Relaxed structures from a DFT study of an O vacancy in a stack of amorphous Al2O3 between Mo(110) electrodes

They can include metastable forms and reference structures, such as a clean host or a free molecule. Learned potentials proposed many of the starting structures, and made any amorphous part.

A periodic cell (Al66Mo80O98), relaxed in r2SCAN:
244
Lattice="10.3305 0 0 -0.961 10.8722 0 0.2817 -0.5914 27.2371" pbc="T T T"
Mo 1.256 0.725 0.026
Mo 8.74 4.185 0.026
Mo 3.187 8.189 0.006
Mo 8.937 1.413 0.065
Mo 3.639 2.803 0.074
Mo 6.102 4.958 0.101
Mo 0.819 6.145 0.057
Mo 8.542 6.853 0.055
Mo 5.468 10.556 0.051
Mo 7.021 8.636 2.128
Mo 1.762 9.96 2.149
Mo 7.773 0.49 2.198
Mo 5.098 1.171 2.189
Mo 2.481 1.812 2.162
Mo -0.138 2.499 2.198
Mo 7.517 3.165 2.209
Mo 4.88 3.881 2.175
Mo 2.257 4.525 2.183
Mo -0.358 5.166 2.19
Mo 7.294 5.933 2.206
Mo 4.624 6.592 2.203
Mo 1.993 7.222 2.181
Mo -0.639 7.917 2.198
Mo 4.372 9.323 2.155
Mo -0.865 10.64 2.201
Mo 3.918 0.13 4.402
Mo 1.292 0.769 4.43
Mo 8.964 1.466 4.434
Mo 6.321 2.167 4.413
Mo 3.674 2.833 4.425
Mo 1.047 3.482 4.392
Mo 8.729 4.192 4.422
Mo 6.079 4.875 4.425
Mo 3.442 5.541 4.412
Mo 0.804 6.221 4.403
Mo 8.476 6.921 4.379
Mo 5.826 7.612 4.414
Mo 3.193 8.287 4.415
Mo 0.573 8.94 4.421
Mo 8.237 9.635 4.432
Mo 5.6 10.316 4.405
Mo 5.144 1.117 6.642
Mo -0.142 2.498 6.647
Mo 2.252 4.558 6.641
Mo -0.375 5.181 6.574
Mo 7.262 5.88 6.616
Mo 4.651 6.619 6.618
Mo -0.624 7.925 6.632
Mo 7.024 8.644 6.634
Mo 4.38 9.301 6.648
Mo -0.878 10.653 6.639
Mo 7.774 0.472 6.672
Mo 2.489 1.824 6.677
Mo 7.559 3.192 6.658
Mo 4.898 3.847 6.692
Mo 1.994 7.242 6.653
Mo 1.758 9.949 6.673
Mo 8.522 6.859 8.638
Mo 3.362 5.464 8.745
Mo 5.782 7.572 8.745
Mo 3.892 0.099 8.827
Mo 9.15 1.463 8.802
Mo 3.72 2.774 8.825
Mo 0.519 8.985 8.791
Mo 1.356 0.721 8.911
Mo 6.263 2.102 8.934
Mo 0.958 3.626 8.873
Mo 8.78 4.234 8.854
Mo 5.974 4.942 8.88
Mo 0.685 6.281 8.934
Mo 3.19 8.142 8.855
Mo 5.64 10.389 8.927
Mo 8.245 9.612 8.97
O 7.173 3.71 9.98
O 2.688 4.055 10.233
O 9.783 3.046 10.28
O 1.311 7.686 10.424
O 4.358 7.76 10.757
O 3.964 -0.208 11.037
Al 7.831 0.531 11.05
O 1.174 1.013 11.021
Al 8.283 7.746 11.042
Al 9.472 10.437 11.147
Al 4.97 1.408 11.164
O 5.5 4.984 11.198
Al 4.415 9.52 11.175
Al 6.895 3.986 11.741
Al 5.317 6.613 11.664
O 3.442 1.994 11.89
O 7.935 2.198 11.898
Al 2.575 3.477 11.893
Al 2.526 0.377 12.004
O 8.505 4.725 12.134
O 6.932 7.251 12.066
Al 0.786 8.027 12.099
Al 9.538 3.209 12.166
O 0.491 9.74 12.182
O 9.089 -0.076 12.314
O 9.505 7.32 12.386
O 0.932 3.649 12.544
O 5.836 1.05 12.783
O 3.986 9.424 12.951
O 6.238 3.519 13.374
O 3.226 4.151 13.418
Al 8.942 5.891 13.362
O 4.88 6.933 13.377
O 1.819 7.591 13.536
Al 7.335 2.079 13.616
Al 4.771 0.151 13.85
O 2.973 0.305 13.781
Al 6.598 7.41 13.828
Al 3.563 8.007 13.852
O 8.971 2.913 13.979
Al 7.945 10.398 14.015
Al 1.544 4.294 14.202
Al 4.739 3.732 14.31
O 0.092 5.558 14.271
O 7.056 8.964 14.251
O 7.6 6.12 14.522
O 7.748 0.72 14.722
O 10.451 -0.199 14.953
Al 1.132 6.775 15.035
Al 1.909 0.007 15.162
O 4.561 2.289 15.285
O 0.925 3.086 15.272
O 5.149 5.122 15.358
O 2.349 5.556 15.381
O 4.402 10.435 15.356
O 3.738 7.872 15.603
Al 9.471 3.302 15.657
O 1.689 9.459 15.912
Al 3.885 6.14 16.036
Al 6.928 -0.087 16.139
Al 6.79 5.349 16.145
O 7.839 3.829 16.251
O 2.102 1.257 16.419
Al 9.841 -0.01 16.648
O 0.45 7.131 16.638
Al 3.502 9.499 16.646
O 7.455 9.887 16.701
Al 3.767 1.783 16.77
O 9.739 1.774 16.94
O 6.7 6.903 17.005
Al 1.177 2.681 17.077
O 0.164 4.21 17.213
O 6.836 1.232 17.332
Al 0.851 8.713 17.375
O 4.275 0.299 17.575
Al 6.71 8.513 17.631
O 5.197 9.531 17.559
O -0.265 10.066 17.593
Al 6.938 2.964 17.686
O 6 4.43 17.73
O 3.994 6.207 17.735
Al 0.389 5.778 17.891
O 2.6 8.701 18.099
Al 5.747 0.306 18.656
Al 9.465 1.927 18.76
O 8.264 3.208 18.922
Al 5.26 5.554 18.873
O 1.724 6.218 18.981
Al 3.229 7.222 18.984
O 0.825 2.367 19.074
O 9.355 0.245 19.183
Al 4.009 2.906 19.185
O 9.533 5.982 19.168
O 0.322 8.437 19.161
O 5.649 2.167 19.29
O 7.336 8.51 19.305
Al -0.546 9.965 19.442
Al 2.214 9.693 19.646
Al 8.374 4.816 19.687
O 3.991 4.571 19.834
O 4.886 7.176 19.761
O 1.884 -0.036 20.023
O 3.773 10.305 19.961
O 6.948 0.237 20.087
O 6.722 5.435 20.078
Al 0.784 7.057 20.288
Al 7.402 10.057 20.375
Al 1.616 1.648 20.501
Al 6.446 7.523 20.619
O 2.303 8.204 20.601
O 3.295 2.12 20.676
Al 6.563 1.856 20.907
O 9.048 9.821 21.148
O 9.107 4.594 21.341
O 8.199 2.017 21.419
Al 3.254 5.036 21.399
Al 4.772 10.059 21.398
O 6.289 9.095 21.464
O 5.726 3.307 21.649
O 1.942 6.144 21.65
O -0.349 7.455 21.631
O 0.611 2.058 21.958
Al 6.209 4.993 21.985
Al 9.381 2.994 22.099
O 7.306 6.605 22.066
O 5.455 0.857 22.16
Al 4.242 2.441 22.232
O 4.636 5.846 22.151
Al 9.024 6.14 22.192
Al 2.627 7.731 22.356
O 3.9 8.964 22.504
O 2.968 3.743 22.561
Al -0.456 9.064 22.587
O 1.379 -0.289 23.425
O 1.216 8.301 23.497
Al 0.689 1.314 23.649
O 8.398 8.867 23.644
O 9.264 3.488 23.785
O 6.166 4.732 23.82
O 8.965 6.148 23.932
O 9.299 0.942 24.046
O 4.394 2.175 24.007
Al 4.767 5.98 23.975
O 5.834 7.41 24.05
O 5.761 10.226 23.98
Al 5.502 0.71 24.068
O 3.312 7.133 24.07
Al 7.586 7.299 24.12
Al 2.383 3.926 24.25
Al 4.61 8.78 24.201
Al 7.493 10.272 24.244
O 1.173 5.281 24.433
O 6.73 1.959 24.717
O 1.486 2.479 24.706
Al 1.513 9.813 24.708
O 3.314 10.253 24.693
Al 5.471 3.408 24.876
O 3.894 4.652 24.918
Al 9.762 4.853 24.918
Al 1.661 7.007 24.873
Al 8.475 2.349 24.966
O 7.745 7.428 25.939
O 4.913 8.482 26.036
O 7.514 10.155 26.001
Mo 4.158 -0.369 27.091
Mo 1.283 2.802 27.061
Mo 3.751 4.989 27.124
Mo 0.866 8.38 27.143
Mo 6.564 1.702 27.168
Mo 6.09 7.044 27.199
Mo 8.595 8.938 27.222

A periodic cell (Al66Mo80O98), relaxed in r2SCAN:
244
Lattice="10.3305 0 0 -0.961 10.8722 0 0.2817 -0.5914 27.2371" pbc="T T T"
Mo 1.246 0.72 0.039
Mo 8.734 4.174 0.037
Mo 3.176 8.188 0.006
Mo 8.932 1.406 0.061
Mo 3.628 2.799 0.08
Mo 6.089 4.952 0.1
Mo 0.811 6.139 0.064
Mo 8.533 6.845 0.061
Mo 5.444 10.54 0.058
Mo 7.016 8.634 2.128
Mo 7.766 0.489 2.194
Mo 5.091 1.171 2.19
Mo 2.472 1.812 2.165
Mo -0.147 2.496 2.201
Mo 7.512 3.163 2.207
Mo 4.875 3.881 2.173
Mo 2.251 4.525 2.185
Mo -0.361 5.163 2.194
Mo 7.288 5.93 2.204
Mo 4.618 6.591 2.203
Mo 1.989 7.222 2.182
Mo -0.643 7.913 2.201
Mo 4.366 9.323 2.158
Mo 1.757 9.958 2.152
Mo -0.87 10.637 2.2
Mo 3.918 0.134 4.399
Mo 1.293 0.774 4.428
Mo 8.963 1.472 4.428
Mo 6.322 2.17 4.409
Mo 3.675 2.838 4.42
Mo 1.048 3.487 4.392
Mo 8.727 4.198 4.419
Mo 6.08 4.88 4.421
Mo 3.443 5.546 4.41
Mo 0.805 6.227 4.401
Mo 8.476 6.927 4.376
Mo 5.826 7.616 4.411
Mo 3.194 8.291 4.414
Mo 0.573 8.945 4.419
Mo 8.236 9.641 4.427
Mo 5.6 10.32 4.402
Mo 5.154 1.127 6.631
Mo -0.134 2.51 6.641
Mo 2.262 4.567 6.635
Mo -0.369 5.193 6.566
Mo 7.266 5.893 6.614
Mo 4.654 6.631 6.614
Mo 2 7.251 6.649
Mo -0.623 7.937 6.621
Mo 7.029 8.654 6.628
Mo 4.388 9.308 6.644
Mo -0.876 10.668 6.628
Mo 7.782 0.486 6.667
Mo 2.495 1.831 6.669
Mo 7.566 3.203 6.651
Mo 4.904 3.859 6.681
Mo 1.766 9.958 6.669
Mo 8.53 6.872 8.633
Mo 3.377 5.473 8.743
Mo 5.791 7.592 8.747
Mo 3.913 0.117 8.818
Mo 9.161 1.481 8.794
Mo 3.742 2.776 8.812
Mo 8.791 4.254 8.835
Mo 0.52 9.011 8.773
Mo 1.373 0.738 8.9
Mo 6.274 2.118 8.931
Mo 0.981 3.643 8.86
Mo 5.982 4.961 8.857
Mo 0.701 6.29 8.896
Mo 3.206 8.148 8.862
Mo 5.66 10.401 8.912
Mo 8.258 9.633 8.953
O 7.178 3.74 9.962
O 2.726 4.024 10.229
O 9.813 3.093 10.274
O 1.341 7.736 10.357
O 4.372 7.784 10.78
O 4.017 -0.215 11.013
Al 7.792 0.626 11.047
O 1.216 1.04 11.039
Al 8.269 7.826 11.02
Al 9.467 10.493 11.123
Al 4.976 1.434 11.165
O 5.507 5.035 11.198
Al 4.497 9.545 11.192
Al 6.887 4.021 11.715
Al 5.336 6.652 11.701
O 7.973 2.298 11.897
Al 2.583 3.471 11.889
Al 2.58 0.333 11.964
O 3.454 1.977 11.982
Al 0.804 8.033 12.023
Al 9.552 3.344 12.112
O 8.476 4.821 12.082
O 6.941 7.339 12.091
O 0.464 9.745 12.19
O 9.061 -0.006 12.254
O 9.521 7.354 12.354
O 0.943 3.861 12.496
O 5.921 1.086 12.74
O 4.172 9.462 12.968
Al 8.846 5.999 13.312
O 6.246 3.57 13.371
O 3.237 4.167 13.421
O 4.903 6.963 13.427
O 1.86 7.527 13.383
Al 7.406 2.198 13.616
O 3.121 0.041 13.68
Al 3.559 8.056 13.788
Al 4.886 0.27 13.921
Al 6.598 7.532 13.855
O 9.01 3.088 13.954
Al 8.003 10.522 13.966
Al 1.589 4.502 14.131
Al 4.731 3.671 14.289
O 7.232 9.036 14.266
O -0.108 5.596 14.43
O 7.522 6.162 14.494
O 0.228 0.183 14.635
O 7.808 0.819 14.683
Al 0.952 10.451 14.842
O 4.581 2.093 15.109
O 0.89 3.263 15.148
Al 1.015 7.05 15.092
O 2.244 5.747 15.308
O 5.037 5.06 15.374
O 4.546 10.382 15.376
Al 9.498 4.008 15.453
O 1.088 8.868 15.529
Al 0.673 1.644 15.605
O 3.692 7.958 15.578
O 2.22 0.951 15.967
Al 3.817 6.186 15.987
Al 7.052 -0.006 16.076
Al 6.688 5.356 16.13
O 7.816 3.924 16.174
Al 3.696 1.697 16.683
Al 3.74 9.443 16.73
O 7.461 9.87 16.729
O 0.251 7.014 16.753
O 9.849 1.679 16.948
O 6.616 6.935 16.916
O -0.095 4.307 17.176
O 6.89 1.232 17.322
Al 0.668 8.626 17.376
Al 9.58 0.017 17.499
O 4.294 0.222 17.491
O -0.181 10.126 17.575
Al 6.971 2.977 17.709
O 5.993 4.436 17.721
O 3.944 6.24 17.69
Al 6.711 8.47 17.673
O 5.228 9.475 17.709
Al 0.339 5.777 17.976
O 2.484 8.722 17.973
Al 9.969 2.918 18.246
Al 5.774 0.308 18.656
O 8.33 3.316 18.859
Al 5.171 5.516 18.859
O 1.708 6.211 18.986
Al 3.166 7.246 18.959
Al 3.99 2.81 19.128
O 9.342 0.029 19.202
O 0.23 8.398 19.182
O 5.692 2.143 19.281
O 9.58 5.928 19.345
O 7.312 8.383 19.34
O 0.779 2.675 19.462
Al 2.187 9.733 19.582
Al -0.52 9.927 19.619
O 3.949 4.498 19.783
Al 8.309 4.833 19.77
O 4.798 7.133 19.757
O 3.751 10.305 19.918
O 1.87 -0.009 20.066
O 6.943 0.178 20.114
O 6.656 5.455 20.078
Al 0.742 7.017 20.315
Al 7.385 9.963 20.416
O 2.267 8.227 20.54
Al 1.587 1.691 20.608
Al 6.374 7.433 20.634
O 3.315 2.065 20.678
Al 6.573 1.807 20.932
O 9.032 9.783 21.258
O 8.979 4.536 21.42
Al 3.244 5.006 21.355
Al 4.749 10.035 21.367
O 6.236 9.018 21.465
O 8.141 1.923 21.587
O 5.723 3.279 21.641
O 1.955 6.149 21.62
O -0.359 7.414 21.689
Al 6.205 4.945 22.02
O 0.615 2.009 22.101
Al 9.373 2.922 22.116
O 4.629 5.802 22.136
O 7.28 6.561 22.094
O 5.428 0.821 22.155
Al 4.235 2.414 22.213
Al 8.995 6.104 22.234
Al 2.605 7.732 22.326
O 2.947 3.724 22.535
O 3.868 8.958 22.488
Al -0.46 9.019 22.677
O 1.353 -0.32 23.522
O 1.207 8.284 23.499
O 8.372 8.835 23.697
Al 0.674 1.287 23.758
O 9.268 3.458 23.814
O 6.137 4.699 23.845
O 4.37 2.151 23.992
Al 4.736 5.954 23.965
O 8.935 6.123 23.972
O 3.296 7.117 24.049
O 5.746 10.202 23.979
Al 5.484 0.685 24.051
O 9.286 0.917 24.143
Al 7.554 7.27 24.142
O 5.805 7.38 24.053
Al 2.36 3.916 24.219
Al 4.59 8.759 24.191
Al 7.47 10.25 24.272
O 1.154 5.268 24.405
O 6.694 1.931 24.741
Al 1.517 9.783 24.747
O 3.308 10.23 24.699
O 1.494 2.482 24.777
Al 5.425 3.377 24.887
O 3.859 4.631 24.913
Al 9.757 4.827 24.928
Al 1.656 6.983 24.867
Al 8.435 2.345 24.975
O 7.721 7.412 25.958
O 4.906 8.464 26.034
O 7.48 10.132 26.031
Mo 4.143 -0.373 27.099
Mo 1.276 2.803 27.056
Mo 3.738 4.983 27.123
Mo 0.86 8.367 27.147
Mo 6.55 1.692 27.169
Mo 6.073 7.03 27.204
Mo 8.586 8.925 27.231

A periodic cell (Al66Mo80O98), relaxed in HSE06:
244
Lattice="10.3305 0 0 -0.961 10.8722 0 0.2817 -0.5914 27.2371" pbc="T T T"
Mo 3.222 8.193 0.034
Mo 8.318 9.533 0.015
Mo 1.264 0.713 0.059
Mo 8.951 1.396 0.092
Mo 3.645 2.79 0.105
Mo 8.748 4.182 0.051
Mo 6.109 4.954 0.132
Mo 0.831 6.134 0.098
Mo 8.546 6.852 0.087
Mo 5.467 10.531 0.073
Mo 7.034 8.63 2.133
Mo 7.782 0.492 2.197
Mo 5.106 1.171 2.204
Mo 2.497 1.81 2.168
Mo -0.13 2.5 2.208
Mo 7.527 3.157 2.216
Mo 4.893 3.879 2.181
Mo 2.272 4.526 2.204
Mo -0.341 5.163 2.195
Mo 7.305 5.928 2.211
Mo 4.636 6.593 2.218
Mo 2.006 7.215 2.186
Mo -0.63 7.912 2.208
Mo 4.379 9.324 2.159
Mo 1.77 9.957 2.164
Mo -0.849 10.635 2.21
Mo 3.927 0.128 4.398
Mo 1.302 0.763 4.433
Mo 8.971 1.461 4.427
Mo 6.332 2.159 4.407
Mo 3.68 2.828 4.431
Mo 1.054 3.474 4.382
Mo 8.737 4.189 4.424
Mo 6.087 4.868 4.423
Mo 3.451 5.531 4.405
Mo 0.813 6.218 4.406
Mo 8.487 6.915 4.375
Mo 5.834 7.607 4.41
Mo 3.2 8.285 4.421
Mo 0.587 8.933 4.415
Mo 8.243 9.633 4.435
Mo 5.607 10.31 4.403
Mo 5.149 1.11 6.63
Mo -0.135 2.493 6.635
Mo 7.567 3.191 6.638
Mo 2.261 4.558 6.643
Mo -0.367 5.173 6.557
Mo 7.271 5.875 6.604
Mo 4.665 6.614 6.604
Mo 2.009 7.235 6.642
Mo -0.611 7.921 6.62
Mo 7.027 8.638 6.617
Mo 4.39 9.293 6.635
Mo -0.866 10.647 6.616
Mo 7.782 0.472 6.662
Mo 2.494 1.819 6.662
Mo 4.909 3.838 6.68
Mo 1.764 9.944 6.666
Mo 8.544 6.859 8.598
Mo 3.372 5.437 8.724
Mo 5.777 7.552 8.712
Mo 3.893 0.103 8.799
Mo 9.159 1.457 8.759
Mo 3.726 2.772 8.792
Mo 0.94 3.619 8.843
Mo 8.788 4.216 8.824
Mo 5.981 4.929 8.845
Mo 3.209 8.137 8.81
Mo 0.532 8.982 8.75
Mo 1.364 0.708 8.885
Mo 6.256 2.098 8.908
Mo 0.669 6.283 8.928
Mo 8.253 9.612 8.933
Mo 5.643 10.4 8.891
O 7.18 3.708 9.938
O 9.775 3.028 10.241
O 2.68 4.037 10.191
O 1.305 7.664 10.381
O 4.397 7.762 10.694
O 3.978 -0.205 11.003
Al 7.847 0.522 11.011
O 1.19 0.988 10.969
Al 8.299 7.734 11.002
Al 4.967 1.414 11.143
O 5.516 4.996 11.148
Al 4.428 9.521 11.128
Al 9.48 10.422 11.114
Al 5.346 6.622 11.622
Al 6.89 3.976 11.701
O 3.434 1.983 11.871
O 7.928 2.191 11.865
Al 2.564 3.461 11.862
Al 2.535 0.361 11.97
O 6.954 7.252 12.036
Al 9.526 3.202 12.138
O 8.5 4.716 12.106
Al 0.792 8.015 12.065
O 0.502 9.727 12.143
O 9.105 -0.069 12.288
O 9.517 7.303 12.347
O 0.923 3.634 12.517
O 5.828 1.036 12.76
O 3.987 9.4 12.906
O 6.219 3.508 13.333
Al 8.947 5.885 13.33
O 4.898 6.941 13.334
O 3.215 4.139 13.386
O 1.822 7.584 13.512
Al 7.319 2.07 13.579
Al 4.773 0.109 13.807
O 2.976 0.286 13.758
Al 6.617 7.416 13.795
Al 3.569 7.991 13.826
O 8.954 2.908 13.951
Al 7.953 10.411 13.995
Al 1.538 4.287 14.176
O 0.098 5.559 14.245
O 7.087 8.964 14.215
Al 4.731 3.74 14.291
O 7.61 6.123 14.49
O 7.74 0.722 14.698
O 10.457 -0.188 14.946
Al 1.144 6.765 15.021
Al 1.919 0.018 15.156
O 4.552 2.337 15.309
O 0.903 3.091 15.254
O 5.155 5.137 15.328
O 4.399 10.438 15.331
O 2.361 5.546 15.35
Al 9.461 3.296 15.625
O 3.728 7.867 15.579
O 1.693 9.473 15.917
Al 3.888 6.139 16.022
Al 6.918 -0.065 16.128
Al 6.792 5.37 16.121
O 7.851 3.85 16.233
O 2.105 1.278 16.406
Al 9.844 -0.012 16.64
O 0.478 7.126 16.633
Al 3.501 9.513 16.635
O 7.445 9.904 16.68
Al 3.77 1.8 16.781
O 9.738 1.775 16.937
O 6.695 6.931 16.953
Al 1.157 2.682 17.065
O 0.193 4.216 17.219
O 6.826 1.255 17.325
Al 0.861 8.713 17.373
O 5.196 9.549 17.541
O 4.279 0.304 17.563
Al 6.703 8.524 17.608
O -0.272 10.054 17.589
Al 6.957 2.988 17.655
O 6.013 4.446 17.714
O 3.985 6.19 17.724
Al 0.392 5.782 17.903
O 2.608 8.702 18.099
Al 5.741 0.322 18.658
Al 9.459 1.922 18.762
O 8.265 3.212 18.907
Al 5.247 5.533 18.875
O 1.722 6.228 19
Al 3.231 7.215 18.971
O 0.812 2.356 19.088
O 9.35 0.236 19.178
Al 3.996 2.892 19.21
O 9.52 5.977 19.159
O 0.339 8.446 19.167
O 5.632 2.156 19.31
O 7.317 8.504 19.286
Al -0.544 9.968 19.443
Al 2.212 9.691 19.649
Al 8.373 4.812 19.694
O 4.879 7.157 19.749
O 3.982 4.564 19.847
O 1.882 -0.034 20.028
O 3.77 10.31 19.962
O 6.946 0.237 20.093
O 6.715 5.424 20.074
Al 0.81 7.078 20.313
Al 7.393 10.042 20.36
Al 1.605 1.647 20.516
Al 6.437 7.511 20.606
O 2.307 8.221 20.624
O 3.279 2.127 20.712
Al 6.557 1.856 20.914
O 9.04 9.811 21.144
O 8.195 2.042 21.408
O 9.112 4.601 21.35
Al 3.263 5.041 21.421
O 6.276 9.084 21.445
Al 4.77 10.063 21.401
O 5.722 3.309 21.658
O 1.96 6.159 21.667
O -0.335 7.46 21.652
O 0.603 2.057 21.98
Al 6.209 4.994 21.991
O 7.304 6.599 22.05
Al 9.377 2.999 22.113
O 5.464 0.857 22.179
O 4.644 5.854 22.164
Al 9.017 6.15 22.196
Al 4.245 2.452 22.257
Al 2.636 7.742 22.381
O 3.907 8.976 22.528
O 2.979 3.758 22.599
Al -0.463 9.073 22.599
O 1.371 -0.287 23.452
O 1.232 8.309 23.534
Al 0.684 1.322 23.676
O 8.399 8.874 23.666
O 9.265 3.488 23.803
O 6.162 4.722 23.829
O 8.959 6.149 23.939
O 4.408 2.176 24.027
Al 4.78 5.976 23.991
O 5.769 10.222 24.007
Al 5.51 0.707 24.094
O 9.295 0.947 24.075
O 3.331 7.138 24.087
O 5.853 7.402 24.067
Al 7.601 7.307 24.162
Al 4.622 8.773 24.221
Al 2.39 3.932 24.293
Al 7.497 10.276 24.28
O 1.181 5.291 24.482
O 1.486 2.484 24.733
Al 1.517 9.816 24.73
O 3.324 10.251 24.735
O 6.733 1.949 24.765
Al 5.479 3.408 24.902
Al 9.762 4.857 24.935
Al 1.69 7.011 24.91
Al 8.478 2.355 24.996
O 3.901 4.663 24.954
O 7.761 7.432 25.982
O 7.526 10.151 26.039
O 4.945 8.455 26.061
Mo 4.172 -0.36 27.11
Mo 1.293 2.803 27.094
Mo 3.773 4.99 27.148
Mo 6.58 1.681 27.201
Mo 6.11 7.037 27.226
Mo 0.883 8.391 27.187
